Relaxed surfaces of Li12Cd6In (R-3)

Miller indices refer to the conventional cell with roughly a = 12.9 Å, c = 7.3 Å. A slab's termination, or an adsorbate's site, needn't be the most stable one. Unless it was free, the lattice is the bulk crystal's, which may come from another functional.

A (0001) slab (30 Cd, 5 In and 60 Li atoms), relaxed in r2SCAN:
95
Lattice="12.9342 0 0 6.4671 11.2013 0 0 0 24.2218" pbc="T T F"
Li 14.014 5.993 6.982
Li 11.117 7.27 6.982
Li 13.671 9.14 6.982
Li 1.826 0.121 7.139
Li 11.916 1.521 7.139
Li 5.659 9.56 7.139
Li 6.834 0.892 7.179
Li 3.822 4.837 7.179
Li 8.745 5.473 7.179
Li 4.133 1.902 7.388
Li 9.22 2.629 7.388
Cd 14.309 3.089 7.352
Cd 11.624 4.44 7.397
Li 6.048 6.671 7.388
Cd 16.211 7.847 7.397
Cd 8.455 8.466 7.352
Cd 10.967 10.116 7.397
Cd 16.039 10.848 7.352
In 6.467 3.734 7.794
In 12.934 7.468 9.282
Li 10.502 5.769 9.62
Li 15.621 6.211 9.62
Li 12.679 10.423 9.62
Cd 8.486 1.115 9.657
Li 13.669 1.54 9.672
Cd 3.19 3.295 9.657
Li 13.382 4.557 9.673
Cd 7.725 6.791 9.657
Li 10.19 8.535 9.673
Li 15.231 9.311 9.673
Li 7.433 9.795 9.672
Li 17.701 11.067 9.672
Cd 3.406 0.256 9.753
Cd 11.01 2.821 9.753
Cd 4.986 8.124 9.753
Li 5.745 2.026 9.936
Li 8.307 3.963 9.936
Li 5.349 5.213 9.936
Li 12.239 5.911 11.869
Li 14.63 7.644 11.869
Li 11.934 8.848 11.869
Li 10.231 1.242 12.043
Li 2.428 1.72 12.043
Cd 15.033 4.666 12.016
Cd 9.459 7.05 12.016
Li 6.743 8.239 12.043
Cd 14.311 10.686 12.016
In 0 0 12.111
Cd 5.09 0.515 12.206
Li 12.659 2.962 12.179
Cd 9.943 4.151 12.206
Cd 4.368 6.535 12.206
Li 16.974 9.481 12.179
Li 9.17 9.959 12.179
Li 7.468 2.353 12.353
Li 4.771 3.557 12.353
Li 7.162 5.29 12.353
Li 14.052 5.989 14.285
Li 11.095 7.239 14.285
Li 13.656 9.175 14.285
Li 1.701 0.134 14.55
Li 11.968 1.406 14.55
Li 4.17 1.891 14.549
Li 9.212 2.666 14.549
Cd 14.416 3.077 14.469
Li 6.019 6.644 14.549
Cd 8.391 8.38 14.469
Li 5.733 9.662 14.55
Cd 15.996 10.946 14.469
Li 6.722 0.779 14.602
Cd 11.676 4.41 14.565
Li 3.781 4.991 14.602
Li 8.899 5.432 14.602
Cd 16.211 7.907 14.565
Cd 10.916 10.086 14.565
In 6.467 3.734 14.94
In 12.934 7.468 16.428
Cd 8.434 1.085 16.825
Cd 3.19 3.354 16.825
Li 13.354 4.531 16.834
Cd 7.777 6.762 16.825
Li 10.181 8.573 16.834
Li 15.268 9.299 16.834
Cd 3.363 0.354 16.87
Cd 10.947 2.735 16.87
Cd 5.092 8.112 16.87
Li 10.657 5.729 17.043
Li 15.579 6.365 17.043
Li 12.567 10.309 17.043
Li 13.742 1.642 17.083
Li 7.485 9.681 17.083
Li 17.576 11.08 17.083
Li 5.73 2.062 17.24
Li 8.284 3.931 17.24
Li 5.388 5.208 17.24

A (32-51) slab (30 Cd, 5 In and 60 Li atoms), relaxed in r2SCAN:
95
Lattice="7.8506 0 0 -1.6803 18.4515 0 0 0 24.148" pbc="T T F"
Li 5.126 17.066 6.939
Li 6.587 12.358 7.043
Li 3.525 8.46 7.089
Li 1.119 10.37 7.128
Li 2.081 16.176 7.128
Li 2.24 2.563 7.213
Li 0.607 7.416 7.179
Li 1.734 13.281 7.163
Cd 7.282 1.516 7.331
Li 5.09 3.554 7.322
Li 0.141 4.429 7.296
Li 5.582 6.541 7.332
Cd 3.911 11.337 7.312
Cd 4.426 14.244 7.257
Cd -0.613 15.166 7.294
Cd -0.042 18.087 7.309
Li 4.47 0.594 7.378
In 2.854 5.558 7.422
Cd 6.264 9.478 7.374
In 0.475 11.946 9.482
Cd 3.847 15.951 9.496
Cd -0.475 6.093 9.575
Li 2.802 10.013 9.573
Li 6.075 13.831 9.607
Li 1.099 14.876 9.632
Li 6.131 0.308 9.67
Li 1.173 1.311 9.707
Cd 3.906 2.3 9.712
Cd 6.793 3.199 9.691
Cd 5.059 8.001 9.695
Li 0.007 9.02 9.713
Li 5.6 10.976 9.717
Li 3.272 13 9.68
Li -1.219 16.871 9.665
Cd 1.625 17.828 9.74
Li 1.709 4.205 9.76
Li 4.592 5.125 9.755
Li 2.297 7.159 9.75
Li 2.219 11.62 11.927
Li 5.634 1.954 12.041
Cd 4.487 9.651 12.028
Cd 5.008 12.562 12.047
Li -0.066 13.546 12.007
Cd 2.77 14.549 12.015
Li 5.517 15.523 11.971
Li 3.38 17.432 12.031
In 0 0 12.074
Li 2.791 1.019 12.117
Cd 3.4 3.903 12.133
Li 6.236 4.906 12.141
Cd 1.163 5.889 12.101
Li 6.759 7.718 12.069
Cd 1.684 8.8 12.12
Li -0.588 10.734 12.079
Li 0.536 16.498 12.107
Li 0.653 2.928 12.177
Li 3.951 6.831 12.221
Cd 4.545 0.624 14.408
Li 0.57 7.475 14.431
Li 6.164 9.432 14.435
Li 3.873 11.293 14.398
Li 1.578 13.327 14.393
Li 4.461 14.247 14.388
Cd 2.264 16.152 14.436
Li 4.997 17.141 14.441
Li 7.389 1.581 14.483
Li 5.071 3.575 14.516
Li 0.095 4.621 14.541
Li 2.898 5.451 14.468
Cd 1.112 10.451 14.453
Cd -0.623 15.252 14.457
Li 0.04 18.144 14.478
Li 3.369 8.438 14.575
Cd 6.645 12.359 14.573
Cd 2.323 2.5 14.652
In 5.695 6.506 14.666
In 3.316 12.893 16.726
Cd 6.212 0.365 16.839
Cd 2.259 7.114 16.836
Cd -0.094 8.973 16.774
Li 0.588 11.911 16.816
Li 1.081 14.897 16.826
Cd -1.112 16.936 16.817
Li 1.7 17.858 16.77
Cd 6.783 3.286 16.854
Cd 1.744 4.207 16.891
Li 6.03 14.022 16.852
Li 3.93 15.889 16.935
Li 4.09 2.276 17.02
Li 4.436 5.17 16.985
Li 5.052 8.081 17.02
Li 5.563 11.035 16.969
Li -0.416 6.094 17.105
Li 2.646 9.992 17.059
Li 1.045 1.386 17.209

A (5-3-22) slab (30 Cd, 5 In and 60 Li atoms), relaxed in r2SCAN:
95
Lattice="12.2331 0 0 -5.7559 13.6738 0 0 0 22.8787" pbc="T T F"
Li 8.121 2.467 7.031
Li 2.459 4.107 6.95
Li 6.212 5.859 7.09
Li 0.612 7.422 7.146
Li 4.674 0.417 7.151
Li -2.43 7.985 7.237
Li 3.946 9.695 7.217
Li -4.741 12.183 7.184
Li 4.516 12.799 7.163
Li 6.84 8.965 7.299
Li 1.025 10.481 7.282
Li -1.835 11.149 7.316
Cd 1.933 1.275 7.388
Cd 11.338 1.879 7.396
Cd 3.482 6.799 7.406
Cd 1.688 13.209 7.411
In 5.157 3.184 7.539
Cd -0.387 4.765 7.457
Cd 9.029 5.237 7.526
In 5.789 10.898 9.148
Cd -0.685 9.266 9.167
Li -0.015 0.046 9.332
Cd 9.364 0.742 9.294
Cd 7.858 7.198 9.315
Cd 2.204 8.692 9.259
Li -3.554 10.039 9.284
Li 2.908 11.522 9.315
Cd -2.964 12.92 9.346
Li 6.497 1.386 9.371
Li 0.778 2.983 9.437
Li 10.073 3.455 9.426
Li 7.125 4.248 9.429
Li 1.474 5.801 9.374
Li -1.401 6.505 9.447
Li 5.103 7.998 9.392
Cd -0.141 12.208 9.364
Li 3.549 2.072 9.537
Li 4.353 5.083 9.492
Li 8.982 5.364 11.301
Cd 5.412 3.182 11.384
In -0.361 4.678 11.439
Cd 3.24 6.936 11.417
Li 0.413 7.564 11.402
Cd -2.412 8.289 11.395
Li 6.901 9.078 11.355
Li 4.025 9.777 11.425
Li 1.028 10.388 11.417
Li -4.719 11.912 11.425
Li 4.611 0.278 11.524
Cd 1.691 1.067 11.483
Li 11.099 1.793 11.477
Cd 8.272 2.42 11.462
Cd 6.1 6.174 11.494
Li -1.759 11.118 11.453
Li 4.728 12.642 11.462
Li 1.731 13.253 11.454
Li 2.53 3.993 11.578
Li 7.963 7.284 13.341
Li 0.68 2.851 13.432
Li 7.158 4.273 13.386
Li 4.386 5.108 13.45
Li -1.499 6.374 13.441
Li 6.408 1.358 13.487
Li 10.038 3.555 13.504
Li 1.439 5.901 13.453
Li 5.015 7.97 13.507
Li -0.706 9.311 13.547
Cd -3.514 10.11 13.533
Cd 5.897 10.822 13.515
Cd 9.308 0.664 13.62
Cd 3.654 2.158 13.564
Cd 2.148 8.614 13.585
Li 2.847 11.508 13.564
Li -2.923 12.992 13.595
Cd -0.036 0.091 13.712
In -0.033 12.132 13.731
In 6.355 6.172 15.34
Cd 2.483 4.119 15.353
Cd -0.335 4.591 15.422
Cd 8.03 2.558 15.473
Cd 0.174 7.478 15.483
Cd -2.655 8.082 15.49
Cd 4.068 9.821 15.467
Li 4.672 0.391 15.58
Li 1.708 1.372 15.641
Li -4.642 11.882 15.563
Li 4.731 12.549 15.596
Li 10.9 1.935 15.733
Li 6.838 8.94 15.728
Li 1.24 10.231 15.715
Li -1.736 10.847 15.695
Li 1.81 13.335 15.662
Li 5.3 3.498 15.789
Li 3.391 6.889 15.848
Li 9.052 5.249 15.929

A (02-21) slab (18 Cd, 3 In and 36 Li atoms), relaxed in r2SCAN:
57
Lattice="8.9014 0 0 -0.4956 8.8876 0 0 0 27.4037" pbc="T T F"
Li 3.208 3.059 7.194
Li 5.878 4.529 7.53
Li -0.216 6.272 7.616
Li 2.27 8.05 7.776
Li 7.69 2.177 8.114
Cd 5.005 0.971 8.177
Cd 0.975 3.935 8.697
Cd 3.383 5.541 8.735
Li 5.884 7.317 8.769
In -0.417 8.755 9.169
Li 2.428 1.533 9.473
Cd 5.004 3.26 9.83
Cd 7.43 4.957 9.901
Li 1.049 6.506 10.191
Cd 3.484 8.059 10.373
Li 6.494 0.763 10.636
Li -0.094 2.424 10.88
Li 2.52 4.065 11.184
Li 4.934 5.736 11.287
Li 7.435 7.373 11.622
Li 1.464 0.069 11.854
Li 4.036 1.657 12.051
Li 6.452 3.373 12.349
Cd 0.032 4.977 12.498
Li 2.518 6.582 12.786
Cd 4.924 8.147 12.98
Cd 7.843 0.919 13.243
Li 1.468 2.556 13.506
In 3.955 4.182 13.702
Li 6.443 5.808 13.898
Cd 0.067 7.445 14.161
Cd 2.986 0.216 14.423
Li 5.392 1.782 14.618
Cd 7.879 3.386 14.905
Li 1.459 4.99 15.055
Li 3.874 6.707 15.353
Li 6.446 8.295 15.55
Li 0.475 0.991 15.782
Li 2.976 2.627 16.117
Li 5.39 4.299 16.22
Li 8.004 5.94 16.523
Li 1.416 7.6 16.768
Cd 4.427 0.305 17.03
Li 6.861 1.857 17.212
Cd 0.481 3.406 17.503
Cd 2.906 5.104 17.573
Li 5.482 6.83 17.931
In 7.832 8.497 18.234
Li 2.026 1.047 18.634
Cd 4.527 2.823 18.669
Cd 6.935 4.428 18.707
Cd 2.905 7.393 19.226
Li 0.22 6.187 19.289
Li 5.64 0.314 19.628
Li 8.126 2.091 19.787
Li 2.033 3.835 19.874
Li 4.703 5.305 20.21

A (21-31) slab (18 Cd, 3 In and 36 Li atoms), relaxed in r2SCAN with the first 21 atoms held:
57
Lattice="7.8506 0 0 0.5619 12.2202 0 0 0 25.1636" pbc="T T F"
Li 5.016 2.99 10.657
Li 7.888 3.969 10.848
Li 2.823 4.876 10.997
In 5.608 5.865 11.213
Li 0.543 6.854 11.429
Li 3.328 7.761 11.578
Li 6.201 8.74 11.769
Cd 1.099 9.74 12.012
Li 3.916 10.648 12.141
Cd 6.716 11.637 12.413
Li 1.109 0.345 12.588
Li 3.938 1.219 12.732
Cd 6.697 2.268 12.987
Cd 1.716 3.107 13.097
Li 4.474 4.156 13.352
Li 7.303 5.03 13.496
Cd 2.258 5.958 13.671
Li 5.058 6.947 13.943
Cd 7.875 7.855 14.072
Li 2.773 8.855 14.315
Li 5.646 9.834 14.506
Li 2.073 10.14 7.271
Li 5.977 10.933 7.378
Li 2.747 0.883 7.785
Li 5.551 1.969 7.835
In 7.802 0.294 7.863
Li 0.695 3.044 8
Cd 3.42 3.901 8.428
Li 6.152 4.843 8.533
Cd 1.091 5.76 8.804
Li 3.822 6.788 8.772
Li 6.783 7.739 9.023
Cd 4.462 9.509 9.357
Cd 1.662 8.531 9.457
Li 7.366 10.498 9.743
Cd 4.599 0.097 9.894
Li 2.295 11.367 9.887
Li 7.284 1.205 10.431
Cd 2.251 1.942 10.387
Li 0.618 10.77 14.612
In 3.39 11.709 14.943
Li 5.594 0.463 14.961
Li 0.54 1.463 15.269
Li 3.41 2.421 15.378
Cd 6.223 3.429 15.665
Li 1.186 4.236 15.73
Cd 3.994 5.256 16.044
Li 6.735 6.187 16.416
Li 1.828 7.101 16.474
Cd 4.559 8.12 16.577
Cd 7.392 9.061 16.672
Li 2.26 9.975 17.063
Li 5.211 10.859 17.285
Cd 7.973 11.912 17.273
Cd 5.033 1.447 17.499
Li 2.281 0.731 17.596
Li 7.612 2.588 17.994

A (3-1-21) slab (18 Cd, 3 In and 36 Li atoms), relaxed in r2SCAN:
57
Lattice="7.8506 0 0 -0.5619 12.2202 0 0 0 25.2041" pbc="T T F"
Li 2.941 8.28 7.285
Li 3.189 5.3 7.527
Li 2.228 2.132 7.69
Li 1.03 11.234 7.735
Li -0.088 5.576 7.993
Cd 0.122 8.47 8.276
Li 5.319 9.628 8.556
Cd 7.482 2.766 8.687
Cd 6.36 12.213 8.694
In 5.212 6.754 8.885
Li 4.716 3.356 9.022
Cd 4.054 0.32 9.154
Cd 2.613 9.824 9.587
Cd 1.881 4.134 9.724
Li 2.207 7.002 9.699
Li 1.372 0.933 10.095
Li -0.129 10.39 10.43
Li 6.784 4.78 10.67
Li 7.21 7.567 10.801
Li 6.162 1.615 10.904
Li 4.992 11.018 11.176
Li 4.012 5.223 11.295
Li 4.346 8.186 11.338
Cd 3.463 2.255 11.458
Li 2.249 11.573 11.851
Li 0.654 2.87 12.078
Cd 1.264 5.825 12.144
Cd 1.614 8.753 12.158
In 0 0 12.602
Cd 5.674 3.467 13.046
Cd 6.025 6.395 13.06
Li 6.635 9.35 13.127
Li 5.04 0.647 13.353
Cd 3.825 9.965 13.746
Li 2.942 4.034 13.866
Li 3.276 6.997 13.909
Li 2.297 1.202 14.028
Li 1.127 10.605 14.3
Li 0.079 4.653 14.403
Li 0.505 7.44 14.535
Li 7.418 1.83 14.774
Li 5.917 11.287 15.11
Li 5.082 5.218 15.505
Cd 5.408 8.086 15.48
Cd 4.676 2.396 15.617
Cd 3.235 11.9 16.05
Li 2.572 8.864 16.183
In 2.077 5.466 16.319
Cd 0.928 0.008 16.51
Cd -0.194 9.454 16.517
Li 1.97 2.592 16.648
Cd 7.167 3.751 16.928
Li 7.377 6.644 17.211
Li 6.259 0.986 17.469
Li 5.061 10.088 17.515
Li 4.1 6.921 17.677
Li 4.348 3.94 17.919

A (01-12) slab (18 Cd, 3 In and 36 Li atoms), relaxed in r2SCAN with the first 21 atoms held:
57
Lattice="7.8506 0 0 0 12.9342 0 0 0 24.5259" pbc="T T F"
Li 5.639 7.517 10.423
Li 6.156 2.379 10.646
Li 6.716 10.215 10.828
Cd 7.313 5.094 10.892
In 0 0 11.146
Cd 0.538 7.84 11.401
Li 1.134 2.719 11.464
Li 1.695 10.555 11.646
Li 2.211 5.417 11.869
Li 2.785 0.34 12.099
Li 3.354 8.211 12.239
Cd 3.892 3.058 12.489
Cd 4.501 10.898 12.526
Li 5.084 5.773 12.801
Li 5.571 0.694 12.948
Cd 6.154 8.503 13.223
Cd 6.762 3.409 13.26
Li 7.3 11.191 13.509
Li 0.019 6.127 13.649
Li 0.593 1.05 13.88
Li 1.109 8.846 14.102
Li 3.112 8.899 7.173
Li 3.713 3.719 7.345
Cd 4.612 11.612 7.701
Li 6.12 9.103 7.889
In 4.796 6.433 7.958
Cd 5.588 1.379 8.081
Li 6.652 4.144 8.1
Li 7.329 11.911 8.37
Li 7.831 6.782 8.52
Li 0.58 1.827 8.706
Cd 0.968 9.526 9.037
Cd 1.735 4.462 9.155
Li 2.281 12.219 9.322
Li 2.621 7.163 9.556
Cd 3.283 1.966 9.732
Cd 3.879 9.737 9.793
Li 4.482 4.611 10.119
Li 5.056 12.553 10.34
Li 1.762 3.768 14.2
Cd 2.231 11.627 14.319
In 2.848 6.443 14.628
Cd 3.453 1.413 14.898
Li 3.963 9.121 14.926
Li 4.611 4.088 15.029
Li 4.986 11.777 15.267
Li 5.557 6.797 15.752
Li 6.103 1.779 15.925
Cd 7.445 4.481 15.939
Cd 6.803 9.508 15.902
Li 7.81 12.155 16.441
Cd 1.072 1.969 16.473
Li 0.714 7.18 16.481
Cd 1.798 9.937 16.641
Li 2.443 4.529 16.876
Li 2.886 12.698 17.108
Li 4.557 9.771 17.647

A (0001) slab with H added as an adsorbate (18 Cd, 1 H, 3 In and 36 Li atoms), relaxed in RPBE with the first 38 atoms held:
58
Lattice="13.2201 0 0 6.6101 11.449 0 0 0 19.4719" pbc="T T F"
Li 1.821 0.153 5.849
Li 12.177 1.5 5.849
Li 5.832 9.796 5.849
Li 6.959 0.877 5.919
Cd 14.632 3.197 5.931
Li 3.89 4.984 5.919
Li 8.981 5.588 5.919
Cd 8.673 8.627 5.931
Cd 16.355 11.073 5.931
Cd 11.833 4.498 6.011
Li 14.288 6.171 6.032
Li 11.421 7.439 6.032
Cd 16.628 7.999 6.011
Li 13.952 9.288 6.032
Cd 11.199 10.401 6.011
Li 4.206 1.992 6.143
Li 9.392 2.647 6.143
Li 6.232 6.81 6.143
In 6.61 3.816 6.257
Li 13.971 1.616 8.327
Li 7.634 9.991 8.327
Li 18.055 11.291 8.327
Cd 8.584 1.054 8.447
Cd 3.231 3.488 8.447
Li 10.808 5.786 8.441
Li 16.025 6.467 8.441
Cd 8.015 6.907 8.447
Li 12.827 10.644 8.441
Cd 3.379 0.329 8.525
Cd 11.246 2.762 8.525
Li 13.613 4.621 8.531
In 13.22 7.633 8.486
Cd 5.205 8.358 8.525
Li 10.415 8.798 8.531
Li 15.632 9.479 8.531
Li 5.86 2.2 8.645
Li 8.385 3.974 8.645
Li 5.586 5.274 8.645
In 0 0 10.787
Li 10.412 1.202 10.85
Li 2.445 1.831 10.85
Li 12.528 5.994 10.926
Li 14.985 7.852 10.926
Li 6.973 8.416 10.85
Li 12.147 9.051 10.926
Cd 5.184 0.52 11.003
Cd 10.178 4.229 11.003
Cd 15.293 4.832 10.953
Cd 4.469 6.699 11.003
Cd 9.758 7.238 10.953
Cd 14.609 10.828 10.953
Li 12.905 2.937 11.073
Li 17.445 9.708 11.073
Li 9.311 10.254 11.073
Li 7.572 2.447 11.412
Li 4.943 3.668 11.412
Li 7.315 5.334 11.412
H 6.61 3.816 12.046

A (0001) slab with H added as an adsorbate (18 Cd, 1 H, 3 In and 36 Li atoms), relaxed in RPBE with the first 38 atoms held:
58
Lattice="13.2201 0 0 6.6101 11.449 0 0 0 19.4719" pbc="T T F"
Li 1.821 0.153 5.849
Li 12.177 1.5 5.849
Li 5.832 9.796 5.849
Li 6.959 0.877 5.919
Cd 14.632 3.197 5.931
Li 3.89 4.984 5.919
Li 8.981 5.588 5.919
Cd 8.673 8.627 5.931
Cd 16.355 11.073 5.931
Cd 11.833 4.498 6.011
Li 14.288 6.171 6.032
Li 11.421 7.439 6.032
Cd 16.628 7.999 6.011
Li 13.952 9.288 6.032
Cd 11.199 10.401 6.011
Li 4.206 1.992 6.143
Li 9.392 2.647 6.143
Li 6.232 6.81 6.143
In 6.61 3.816 6.257
Li 13.971 1.616 8.327
Li 7.634 9.991 8.327
Li 18.055 11.291 8.327
Cd 8.584 1.054 8.447
Cd 3.231 3.488 8.447
Li 10.808 5.786 8.441
Li 16.025 6.467 8.441
Cd 8.015 6.907 8.447
Li 12.827 10.644 8.441
Cd 3.379 0.329 8.525
Cd 11.246 2.762 8.525
Li 13.613 4.621 8.531
In 13.22 7.633 8.486
Cd 5.205 8.358 8.525
Li 10.415 8.798 8.531
Li 15.632 9.479 8.531
Li 5.86 2.2 8.645
Li 8.385 3.974 8.645
Li 5.586 5.274 8.645
In 13.225 0.026 10.777
Li 2.422 1.857 10.843
Li 7.008 8.52 10.812
Li 10.448 1.16 10.853
Cd 15.188 4.869 10.918
Li 12.456 6 10.927
Cd 9.782 7.273 10.947
Li 12.166 9.099 10.928
Cd 14.618 10.781 10.946
Cd 5.224 0.647 11.022
Cd 10.063 4.216 11.017
Li 15.017 7.813 10.965
Li 12.851 2.962 11.064
Cd 4.432 6.691 11.11
Li 17.46 9.651 11.084
Li 9.351 10.311 11.071
Li 7.687 2.304 11.158
Li 7.33 5.458 11.224
Li 4.823 3.729 11.277
H 5.642 5.258 11.821

A (0001) slab with H added as an adsorbate (18 Cd, 1 H, 3 In and 36 Li atoms), relaxed in RPBE with the first 38 atoms held:
58
Lattice="13.2201 0 0 6.6101 11.449 0 0 0 19.4719" pbc="T T F"
Li 1.821 0.153 5.849
Li 12.177 1.5 5.849
Li 5.832 9.796 5.849
Li 6.959 0.877 5.919
Cd 14.632 3.197 5.931
Li 3.89 4.984 5.919
Li 8.981 5.588 5.919
Cd 8.673 8.627 5.931
Cd 16.355 11.073 5.931
Cd 11.833 4.498 6.011
Li 14.288 6.171 6.032
Li 11.421 7.439 6.032
Cd 16.628 7.999 6.011
Li 13.952 9.288 6.032
Cd 11.199 10.401 6.011
Li 4.206 1.992 6.143
Li 9.392 2.647 6.143
Li 6.232 6.81 6.143
In 6.61 3.816 6.257
Li 13.971 1.616 8.327
Li 7.634 9.991 8.327
Li 18.055 11.291 8.327
Cd 8.584 1.054 8.447
Cd 3.231 3.488 8.447
Li 10.808 5.786 8.441
Li 16.025 6.467 8.441
Cd 8.015 6.907 8.447
Li 12.827 10.644 8.441
Cd 3.379 0.329 8.525
Cd 11.246 2.762 8.525
Li 13.613 4.621 8.531
In 13.22 7.633 8.486
Cd 5.205 8.358 8.525
Li 10.415 8.798 8.531
Li 15.632 9.479 8.531
Li 5.86 2.2 8.645
Li 8.385 3.974 8.645
Li 5.586 5.274 8.645
H 6.61 3.816 10.376
In 0 0 10.796
Li 10.425 1.196 10.871
Li 2.434 1.823 10.871
Li 12.539 5.997 10.922
Li 14.977 7.861 10.922
Li 6.972 8.43 10.871
Li 12.144 9.04 10.922
Cd 5.182 0.531 11.032
Li 7.625 2.397 11.049
Li 4.874 3.647 11.049
Cd 10.169 4.222 11.032
Cd 15.293 4.84 10.968
Li 7.331 5.405 11.049
Cd 4.479 6.696 11.032
Cd 9.765 7.233 10.968
Cd 14.602 10.825 10.968
Li 12.914 2.942 11.062
Li 17.436 9.713 11.062
Li 9.311 10.244 11.062

A (0001) slab with OH added as an adsorbate (18 Cd, 1 H, 3 In, 36 Li and 1 O atoms), relaxed in RPBE with the first 38 atoms held:
59
Lattice="13.2201 0 0 6.6101 11.449 0 0 0 19.4719" pbc="T T F"
Li 1.821 0.153 5.849
Li 12.177 1.5 5.849
Li 5.832 9.796 5.849
Li 6.959 0.877 5.919
Cd 14.632 3.197 5.931
Li 3.89 4.984 5.919
Li 8.981 5.588 5.919
Cd 8.673 8.627 5.931
Cd 16.355 11.073 5.931
Cd 11.833 4.498 6.011
Li 14.288 6.171 6.032
Li 11.421 7.439 6.032
Cd 16.628 7.999 6.011
Li 13.952 9.288 6.032
Cd 11.199 10.401 6.011
Li 4.206 1.992 6.143
Li 9.392 2.647 6.143
Li 6.232 6.81 6.143
In 6.61 3.816 6.257
Li 13.971 1.616 8.327
Li 7.634 9.991 8.327
Li 18.055 11.291 8.327
Cd 8.584 1.054 8.447
Cd 3.231 3.488 8.447
Li 10.808 5.786 8.441
Li 16.025 6.467 8.441
Cd 8.015 6.907 8.447
Li 12.827 10.644 8.441
Cd 3.379 0.329 8.525
Cd 11.246 2.762 8.525
Li 13.613 4.621 8.531
In 13.22 7.633 8.486
Cd 5.205 8.358 8.525
Li 10.415 8.798 8.531
Li 15.632 9.479 8.531
Li 5.86 2.2 8.645
Li 8.385 3.974 8.645
Li 5.586 5.274 8.645
In 0 0 10.791
Li 10.416 1.207 10.854
Li 2.448 1.825 10.854
Li 12.537 6.005 10.929
Li 14.971 7.855 10.929
Li 6.967 8.417 10.854
Li 12.152 9.038 10.929
Cd 5.173 0.479 10.988
Cd 10.219 4.241 10.988
Cd 15.292 4.829 10.955
Cd 4.438 6.729 10.988
Cd 9.756 7.24 10.955
Cd 14.612 10.829 10.955
Li 12.915 2.932 11.08
Li 17.443 9.718 11.08
Li 9.302 10.247 11.08
Li 7.568 2.437 11.544
Li 4.936 3.676 11.544
Li 7.326 5.336 11.544
O 6.61 3.816 12.368
H 6.61 3.816 13.338

A (0001) slab with OH added as an adsorbate (18 Cd, 1 H, 3 In, 36 Li and 1 O atoms), relaxed in RPBE with the first 38 atoms held:
59
Lattice="13.2201 0 0 6.6101 11.449 0 0 0 19.4719" pbc="T T F"
Li 1.821 0.153 5.849
Li 12.177 1.5 5.849
Li 5.832 9.796 5.849
Li 6.959 0.877 5.919
Cd 14.632 3.197 5.931
Li 3.89 4.984 5.919
Li 8.981 5.588 5.919
Cd 8.673 8.627 5.931
Cd 16.355 11.073 5.931
Cd 11.833 4.498 6.011
Li 14.288 6.171 6.032
Li 11.421 7.439 6.032
Cd 16.628 7.999 6.011
Li 13.952 9.288 6.032
Cd 11.199 10.401 6.011
Li 4.206 1.992 6.143
Li 9.392 2.647 6.143
Li 6.232 6.81 6.143
In 6.61 3.816 6.257
Li 13.971 1.616 8.327
Li 7.634 9.991 8.327
Li 18.055 11.291 8.327
Cd 8.584 1.054 8.447
Cd 3.231 3.488 8.447
Li 10.808 5.786 8.441
Li 16.025 6.467 8.441
Cd 8.015 6.907 8.447
Li 12.827 10.644 8.441
Cd 3.379 0.329 8.525
Cd 11.246 2.762 8.525
Li 13.613 4.621 8.531
In 13.22 7.633 8.486
Cd 5.205 8.358 8.525
Li 10.415 8.798 8.531
Li 15.632 9.479 8.531
Li 5.86 2.2 8.645
Li 8.385 3.974 8.645
Li 5.586 5.274 8.645
In 6.61 11.445 10.806
Li 10.479 1.187 10.878
Li 2.404 1.773 10.877
Cd 15.29 4.768 10.922
Cd 9.718 7.268 10.921
Li 6.95 8.475 10.878
Cd 14.662 10.839 10.922
Cd 5.234 0.567 11.008
Li 12.882 2.965 11.037
Cd 10.108 4.238 11.013
Cd 4.5 6.623 11.012
Li 17.429 9.664 11.041
Li 9.353 10.254 11.039
Li 7.67 2.338 11.135
Li 4.812 3.628 11.137
Li 7.358 5.464 11.138
Li 12.557 6.146 11.345
Li 14.836 7.784 11.345
Li 12.277 8.937 11.347
O 13.224 7.622 12.272
H 13.225 7.618 13.239

A (0001) slab (18 Cd, 3 In and 36 Li atoms), relaxed in RPBE with the first 38 atoms held:
57
Lattice="13.2201 0 0 6.6101 11.449 0 0 0 19.4719" pbc="T T F"
Li 1.821 0.153 5.849
Li 12.177 1.5 5.849
Li 5.832 9.796 5.849
Li 6.959 0.877 5.919
Cd 14.632 3.197 5.931
Li 3.89 4.984 5.919
Li 8.981 5.588 5.919
Cd 8.673 8.627 5.931
Cd 16.355 11.073 5.931
Cd 11.833 4.498 6.011
Li 14.288 6.171 6.032
Li 11.421 7.439 6.032
Cd 16.628 7.999 6.011
Li 13.952 9.288 6.032
Cd 11.199 10.401 6.011
Li 4.206 1.992 6.143
Li 9.392 2.647 6.143
Li 6.232 6.81 6.143
In 6.61 3.816 6.257
Li 13.971 1.616 8.327
Li 7.634 9.991 8.327
Li 18.055 11.291 8.327
Cd 8.584 1.054 8.447
Cd 3.231 3.488 8.447
Li 10.808 5.786 8.441
Li 16.025 6.467 8.441
Cd 8.015 6.907 8.447
Li 12.827 10.644 8.441
Cd 3.379 0.329 8.525
Cd 11.246 2.762 8.525
Li 13.613 4.621 8.531
In 13.22 7.633 8.486
Cd 5.205 8.358 8.525
Li 10.415 8.798 8.531
Li 15.632 9.479 8.531
Li 5.86 2.2 8.645
Li 8.385 3.974 8.645
Li 5.586 5.274 8.645
In 0 0 10.791
Li 10.441 1.166 10.861
Li 2.4 1.824 10.861
Li 12.487 5.992 10.94
Li 15.008 7.818 10.94
Li 6.99 8.459 10.861
Li 12.166 9.088 10.94
Cd 5.22 0.624 11.04
Cd 10.07 4.209 11.04
Cd 15.249 4.863 10.954
Cd 4.54 6.616 11.04
Cd 9.808 7.261 10.954
Cd 14.604 10.774 10.954
Li 12.861 2.947 11.065
Li 17.457 9.665 11.065
Li 9.342 10.286 11.065
Li 7.66 2.328 11.164
Li 4.796 3.651 11.164
Li 7.374 5.47 11.164
